Relaxed surfaces of LiCa3RuO6 (R-3c)

Miller indices refer to the conventional cell with roughly a = 9.3 Å, c = 10.8 Å. A slab's termination, or an adsorbate's site, needn't be the most stable one. Unless it was free, the lattice is the bulk crystal's, which may come from another functional.

A (11-20) slab with H added as an adsorbate (12 Ca, 1 H, 4 Li, 24 O and 4 Ru atoms, net moment 1 μB), relaxed in r2SCAN with the first 15 atoms held:
45
Lattice="6.405 0 0 -0.4383 8.8909 0 0 0 22.9116" pbc="T T F"
O 0.212 5.534 6.383
O 2.308 7.786 6.392
Ca 0.763 0.62 6.511
Ca 2.205 3.821 6.506
Ca 4.465 6.661 6.846
O 2.803 1.692 6.962
O 0.177 2.746 6.982
O 5.166 0.002 7.272
O 4.21 4.42 7.291
Ru 3.275 0.001 7.83
Li 4.672 2.239 7.804
Ru 6.107 4.443 7.837
Li 1.266 6.662 7.83
O 1.565 4.561 8.531
O 0.974 8.792 8.539
O 5.737 6.096 8.86
O 3.215 7.254 8.859
Ca 1.48 2.225 9.307
O 3.733 1.074 9.427
O 5.652 3.392 9.429
Ca 5.328 8.267 9.618
Ca 3.595 5.097 9.672
Ca 0.399 5.103 10.739
Ca 2.122 8.279 10.785
O 0.497 1.01 10.938
Ca 4.734 2.218 11.127
O 2.296 3.38 11.105
O 2.472 6.135 11.531
O -0.058 7.225 11.612
O 4.77 4.538 11.839
O 4.142 8.792 11.9
Ru 0.035 0.026 12.579
Li 1.592 2.107 12.603
Ru 2.92 4.471 12.613
Li 4.455 6.719 12.584
O 1.95 0.07 13.094
O 5.979 1.76 13.374
Ca 1.29 6.742 13.54
O 3.273 2.737 13.631
O 1.024 4.415 13.662
Ca 3.959 0.648 13.939
Ca 5.214 3.838 13.963
O 3.467 5.62 14.011
O 5.513 7.891 14.076
H 1.472 3.835 14.302

A (11-20) slab with H added as an adsorbate (12 Ca, 1 H, 4 Li, 24 O and 4 Ru atoms, net moment 1 μB), relaxed in r2SCAN with the first 15 atoms held:
45
Lattice="6.405 0 0 -0.4383 8.8909 0 0 0 22.9116" pbc="T T F"
O 0.212 5.534 6.383
O 2.308 7.786 6.392
Ca 0.763 0.62 6.511
Ca 2.205 3.821 6.506
Ca 4.465 6.661 6.846
O 2.803 1.692 6.962
O 0.177 2.746 6.982
O 5.166 0.002 7.272
O 4.21 4.42 7.291
Ru 3.275 0.001 7.83
Li 4.672 2.239 7.804
Ru 6.107 4.443 7.837
Li 1.266 6.662 7.83
O 1.565 4.561 8.531
O 0.974 8.792 8.539
O 5.728 6.091 8.863
O 3.212 7.256 8.859
Ca 1.481 2.236 9.298
O 3.732 1.071 9.415
O 5.651 3.396 9.43
Ca 5.317 8.27 9.599
Ca 3.594 5.086 9.658
Ca 0.354 5.087 10.838
Ca 2.099 8.276 10.772
O 0.457 1.061 10.94
Ca 4.695 2.244 11.082
O 2.398 3.287 11.141
O 2.467 6.101 11.482
O -0.051 7.281 11.585
O 4.733 4.568 11.845
O 4.102 8.767 11.876
Li 1.344 2.237 12.487
Li 4.415 6.707 12.53
Ru 6.4 0.043 12.556
Ru 2.836 4.525 12.612
O 1.892 0.129 13.11
O 5.803 1.782 13.326
O 0.92 4.516 13.26
Ca 1.21 6.728 13.563
Ca 3.94 0.561 13.93
Ca 5.328 3.936 13.886
O 3.162 2.827 13.963
O 3.371 5.694 13.995
O 5.46 7.911 14.062
H 2.413 3.062 14.528

A (11-20) slab with H added as an adsorbate (12 Ca, 1 H, 4 Li, 24 O and 4 Ru atoms, net moment 1 μB), relaxed in r2SCAN with the first 15 atoms held:
45
Lattice="6.405 0 0 -0.4383 8.8909 0 0 0 22.9116" pbc="T T F"
O 0.212 5.534 6.383
O 2.308 7.786 6.392
Ca 0.763 0.62 6.511
Ca 2.205 3.821 6.506
Ca 4.465 6.661 6.846
O 2.803 1.692 6.962
O 0.177 2.746 6.982
O 5.166 0.002 7.272
O 4.21 4.42 7.291
Ru 3.275 0.001 7.83
Li 4.672 2.239 7.804
Ru 6.107 4.443 7.837
Li 1.266 6.662 7.83
O 1.565 4.561 8.531
O 0.974 8.792 8.539
O 5.728 6.087 8.854
O 3.208 7.252 8.873
Ca 1.493 2.228 9.31
O 3.739 1.067 9.415
O 5.655 3.384 9.438
Ca 3.619 5.065 9.619
Ca 5.342 8.288 9.597
Ca 0.435 5.026 10.808
Ca 2.122 8.26 10.8
O 2.47 3.433 10.949
O 0.575 1.054 11.047
Ca 4.65 2.246 11.12
O 0.001 7.238 11.497
O 2.588 6.121 11.649
O 4.177 8.797 11.826
O 4.814 4.619 11.896
Li 4.556 6.673 12.214
Ru 2.923 4.426 12.578
Ru -0.381 8.852 12.586
Li 1.412 2.296 12.693
O 0.99 4.337 13.142
O 1.478 8.803 13.202
O 3.373 2.711 13.41
O 5.995 1.608 13.513
Ca 1.212 6.568 13.581
Ca 3.933 0.568 13.881
Ca 5.397 3.763 13.898
O 5.38 7.633 13.946
O 3.379 5.568 14.328
H 4.074 6.256 14.261

A (11-20) slab (12 Ca, 4 Li, 24 O and 4 Ru atoms), relaxed in r2SCAN with the first 15 atoms held:
44
Lattice="6.405 0 0 -0.4383 8.8909 0 0 0 22.9116" pbc="T T F"
O 0.212 5.534 6.383
O 2.308 7.786 6.392
Ca 0.763 0.62 6.511
Ca 2.205 3.821 6.506
Ca 4.465 6.661 6.846
O 2.803 1.692 6.962
O 0.177 2.746 6.982
O 5.166 0.002 7.272
O 4.21 4.42 7.291
Ru 3.275 0.001 7.83
Li 4.672 2.239 7.804
Ru 6.107 4.443 7.837
Li 1.266 6.662 7.83
O 1.565 4.561 8.531
O 0.974 8.792 8.539
O 5.729 6.09 8.858
O 3.211 7.252 8.864
Ca 1.485 2.226 9.295
O 3.745 1.061 9.421
O 5.648 3.396 9.437
Ca 3.603 5.072 9.625
Ca 5.338 8.271 9.619
Ca 0.399 5.072 10.795
Ca 2.137 8.272 10.792
O 0.531 1.063 10.99
O 2.444 3.391 10.986
Ca 4.69 2.226 11.119
O 0.011 7.257 11.548
O 2.523 6.087 11.553
O 4.764 4.56 11.886
O 4.174 8.785 11.882
Ru 0.07 0.004 12.582
Li 1.485 2.223 12.626
Ru 2.901 4.445 12.583
Li 4.468 6.668 12.594
O 1.964 0.019 13.135
O 1.006 4.429 13.133
O 3.376 2.754 13.449
O 5.999 1.694 13.453
Ca 1.266 6.67 13.565
Ca 3.968 0.625 13.91
Ca 5.407 3.824 13.911
O 3.417 5.548 14.028
O 5.519 7.789 14.024
